Relaxed structures from a DFT study of these cases:
- Ir (Fm-3m)
- pseudomorphic Ir on Ag(111)

They can include metastable forms and reference structures, such as a clean host or a free molecule. Learned potentials proposed many of the starting structures, and made any amorphous part.

Whole layers (Ag8Ir, net moment 0.8 μB), relaxed in r2SCAN+rVV10 with the first 2 atoms held:
9
Lattice="2.8829 0 0 1.4414 2.4966 0 0 0 38.5" pbc="T T F"
Ag 1.441 0.832 2
Ag 2.883 1.664 4.354
Ag 2.882 0 6.705
Ag 1.44 0.832 9.061
Ag 2.881 1.664 11.416
Ag 4.322 2.496 13.777
Ag 1.439 0.831 16.134
Ag 2.879 1.663 18.476
Ir 4.321 2.495 20.751

Whole layers (Ag8Ir, net moment 0.8 μB), relaxed in r2SCAN+rVV10 with the first 2 atoms held:
9
Lattice="2.8829 0 0 1.4414 2.4966 0 0 0 38.5" pbc="T T F"
Ag 1.441 0.832 2
Ag 2.883 1.664 4.354
Ag 1.441 2.496 6.706
Ag 1.441 0.831 9.063
Ag 2.882 1.663 11.42
Ag 1.441 2.495 13.783
Ag 1.441 0.831 16.141
Ag 2.882 1.663 18.49
Ir 1.441 0.831 20.773

Whole layers (Ag8Ir), relaxed in PBEsol with the first 2 atoms held:
9
Lattice="2.8668 0 0 1.4334 2.4827 0 0 0 38.2848" pbc="T T F"
Ag 1.433 0.828 1.989
Ag 2.867 1.655 4.33
Ag 4.297 2.481 6.666
Ag 1.427 0.825 9.011
Ag 2.858 1.651 11.355
Ag 4.289 2.478 13.703
Ag 1.42 0.822 16.043
Ag 2.853 1.65 18.372
Ir 4.286 2.477 20.617

Whole layers (Ag8Ir, net moment 0.5 μB), relaxed in rev-vdW-DF2 with the first 2 atoms held:
9
Lattice="2.9051 0 0 1.4526 2.5159 0 0 0 38.7976" pbc="T T F"
Ag 1.453 0.839 2.015
Ag 2.905 1.677 4.388
Ag 0 0 6.756
Ag 1.452 0.839 9.13
Ag 2.905 1.677 11.505
Ag 2.905 0 13.885
Ag 1.452 0.839 16.258
Ag 2.905 1.677 18.616
Ir 2.905 0 20.885

Whole layers (Ag8Ir, net moment 0.7 μB), relaxed in RPBE with the first 2 atoms held:
9
Lattice="2.9775 0 0 1.4888 2.5786 0 0 0 39.7643" pbc="T T F"
Ag 1.489 0.86 2.066
Ag 2.978 1.719 4.497
Ag 4.466 2.578 6.924
Ag 1.488 0.859 9.357
Ag 2.976 1.718 11.791
Ag 4.464 2.577 14.235
Ag 1.486 0.858 16.672
Ag 2.973 1.717 19.093
Ir 4.462 2.576 21.38

Whole layers (Ag8Ir2), relaxed in r2SCAN+rVV10 with the first 2 atoms held:
10
Lattice="2.8829 0 0 1.4414 2.4966 0 0 0 38.5" pbc="T T F"
Ag 1.441 0.832 2
Ag 2.883 1.664 4.354
Ag 0 0 6.704
Ag 1.441 0.832 9.06
Ag 2.883 1.664 11.415
Ag 0 0 13.774
Ag 1.441 0.832 16.13
Ag 2.883 1.664 18.475
Ir 0 0 20.786
Ir 1.441 0.832 22.807

Whole layers (Ag8Ir2), relaxed in r2SCAN+rVV10 with the first 2 atoms held:
10
Lattice="2.8829 0 0 1.4414 2.4966 0 0 0 38.5" pbc="T T F"
Ag 1.441 0.832 2
Ag 2.883 1.664 4.354
Ag 0.001 0.001 6.706
Ag 1.444 0.833 9.064
Ag 2.886 1.666 11.42
Ag 0.005 0.002 13.782
Ag 1.447 0.835 16.138
Ag 2.889 1.668 18.483
Ir 0.007 0.004 20.801
Ir 2.89 1.668 22.819

Whole layers (Ag8Ir2), relaxed in PBEsol with the first 2 atoms held:
10
Lattice="2.8668 0 0 1.4334 2.4827 0 0 0 38.2848" pbc="T T F"
Ag 1.433 0.828 1.989
Ag 2.867 1.655 4.33
Ag 1.433 2.481 6.665
Ag 1.433 0.824 9.007
Ag 2.867 1.65 11.348
Ag 1.433 2.476 13.693
Ag 1.433 0.819 16.035
Ag 2.867 1.644 18.37
Ir 1.433 2.47 20.67
Ir 1.433 0.815 22.697

Whole layers (Ag8Ir2), relaxed in rev-vdW-DF2 with the first 2 atoms held:
10
Lattice="2.9051 0 0 1.4526 2.5159 0 0 0 38.7976" pbc="T T F"
Ag 1.453 0.839 2.015
Ag 2.905 1.677 4.388
Ag 0 0 6.757
Ag 1.452 0.838 9.133
Ag 2.905 1.677 11.508
Ag 1.452 2.515 13.888
Ag 1.452 0.838 16.264
Ag 2.905 1.676 18.63
Ir 1.453 2.514 20.95
Ir 1.453 0.837 22.982

Whole layers (Ag8Ir2), relaxed in RPBE with the first 2 atoms held:
10
Lattice="2.9775 0 0 1.4888 2.5786 0 0 0 39.7643" pbc="T T F"
Ag 1.489 0.86 2.066
Ag 2.978 1.719 4.497
Ag 0.001 0.001 6.921
Ag 1.49 0.861 9.352
Ag 2.979 1.722 11.784
Ag 0.003 0.003 14.223
Ag 1.492 0.863 16.659
Ag 2.981 1.722 19.087
Ir 0.004 0.002 21.433
Ir 1.493 0.862 23.438

Whole layers (Ag8Ir3), relaxed in r2SCAN+rVV10 with the first 2 atoms held:
11
Lattice="2.8829 0 0 1.4414 2.4966 0 0 0 38.5" pbc="T T F"
Ag 1.441 0.832 2
Ag 2.883 1.664 4.354
Ag 0.005 0.002 6.705
Ag 1.451 0.836 9.062
Ag 2.897 1.67 11.417
Ag 0.018 0.008 13.778
Ag 1.463 0.841 16.134
Ag 2.906 1.675 18.477
Ir 0.023 0.01 20.788
Ir 1.464 0.843 22.857
Ir 2.906 1.675 24.935

Whole layers (Ag8Ir3, net moment 1.5 μB), relaxed in r2SCAN+rVV10 with the first 2 atoms held:
11
Lattice="2.8829 0 0 1.4414 2.4966 0 0 0 38.5" pbc="T T F"
Ag 1.441 0.832 2
Ag 2.883 1.664 4.354
Ag 2.882 0 6.705
Ag 1.439 0.832 9.062
Ag 2.88 1.664 11.417
Ag 2.879 0 13.779
Ag 1.437 0.832 16.135
Ag 2.878 1.665 18.481
Ir 2.877 0 20.794
Ir 1.435 0.832 22.853
Ir 2.877 0 24.906

Whole layers (Ag8Ir3), relaxed in PBEsol with the first 2 atoms held:
11
Lattice="2.8668 0 0 1.4334 2.4827 0 0 0 38.2848" pbc="T T F"
Ag 1.433 0.828 1.989
Ag 2.867 1.655 4.33
Ag 0.001 0.001 6.665
Ag 1.437 0.829 9.009
Ag 2.872 1.658 11.351
Ag 0.008 0.004 13.698
Ag 1.445 0.833 16.041
Ag 2.883 1.662 18.375
Ir 0.019 0.008 20.675
Ir 1.453 0.836 22.75
Ir 2.887 1.664 24.832

Whole layers (Ag8Ir3), relaxed in rev-vdW-DF2 with the first 2 atoms held:
11
Lattice="2.9051 0 0 1.4526 2.5159 0 0 0 38.7976" pbc="T T F"
Ag 1.453 0.839 2.015
Ag 2.905 1.677 4.388
Ag 0.003 0.002 6.757
Ag 1.46 0.842 9.135
Ag 2.916 1.683 11.51
Ag 0.015 0.007 13.891
Ag 1.472 0.848 16.266
Ag 2.929 1.689 18.63
Ir 0.028 0.013 20.952
Ir 1.481 0.852 23.032
Ir 2.934 1.691 25.12

Whole layers (Ag8Ir3), relaxed in RPBE with the first 2 atoms held:
11
Lattice="2.9775 0 0 1.4888 2.5786 0 0 0 39.7643" pbc="T T F"
Ag 1.489 0.86 2.066
Ag 2.978 1.719 4.497
Ag 0.001 0.001 6.921
Ag 1.49 0.861 9.354
Ag 2.98 1.721 11.785
Ag 0.004 0.002 14.225
Ag 1.493 0.861 16.66
Ag 2.983 1.72 19.084
Ir 0.005 0 21.433
Ir 1.494 0.86 23.497
Ir 2.983 1.719 25.572

Whole layers (Ag8Ir, net moment 0.4 μB), relaxed in r2SCAN+rVV10 with the first 2 atoms held:
9
Lattice="2.8829 0 0 1.4414 2.4966 0 0 0 38.5" pbc="T T F"
Ag 1.441 0.832 2
Ag 2.883 1.664 4.354
Ag 0.002 0.001 6.707
Ag 1.445 0.834 9.069
Ag 2.888 1.667 11.431
Ag 0.006 0.003 13.795
Ag 1.448 0.836 16.125
Ir 2.888 1.668 18.4
Ag 0.006 0.003 20.666

Whole layers (Ag8Ir, net moment 0.5 μB), relaxed in r2SCAN+rVV10 with the first 2 atoms held:
9
Lattice="2.8829 0 0 1.4414 2.4966 0 0 0 38.5" pbc="T T F"
Ag 1.441 0.832 2
Ag 2.883 1.664 4.354
Ag 0.002 0.002 6.707
Ag 1.446 0.836 9.069
Ag 2.889 1.67 11.431
Ag 0.008 0.007 13.795
Ag 1.45 0.84 16.129
Ir 2.89 1.672 18.408
Ag 1.449 0.84 20.684

Whole layers (Ag8Ir), relaxed in PBEsol with the first 2 atoms held:
9
Lattice="2.8668 0 0 1.4334 2.4827 0 0 0 38.2848" pbc="T T F"
Ag 1.433 0.828 1.989
Ag 2.867 1.655 4.33
Ag 0.001 0.001 6.667
Ag 1.435 0.829 9.014
Ag 2.869 1.657 11.36
Ag 0.003 0.002 13.708
Ag 1.438 0.83 16.026
Ir 2.871 1.658 18.29
Ag 0.005 0.003 20.543

Whole layers (Ag8Ir), relaxed in rev-vdW-DF2 with the first 2 atoms held:
9
Lattice="2.9051 0 0 1.4526 2.5159 0 0 0 38.7976" pbc="T T F"
Ag 1.453 0.839 2.015
Ag 2.905 1.677 4.388
Ag 0.001 0 6.758
Ag 1.454 0.84 9.138
Ag 2.908 1.679 11.518
Ag 0.003 0.002 13.9
Ag 1.457 0.841 16.249
Ir 2.91 1.68 18.533
Ag 0.004 0.002 20.811

Whole layers (Ag8Ir, net moment 0.3 μB), relaxed in RPBE with the first 2 atoms held:
9
Lattice="2.9775 0 0 1.4888 2.5786 0 0 0 39.7643" pbc="T T F"
Ag 1.489 0.86 2.066
Ag 2.978 1.719 4.497
Ag 0 0 6.924
Ag 1.488 0.859 9.36
Ag 2.977 1.719 11.8
Ag 4.466 2.578 14.246
Ag 1.488 0.859 16.654
Ir 2.977 1.719 18.953
Ag 4.466 2.578 21.24
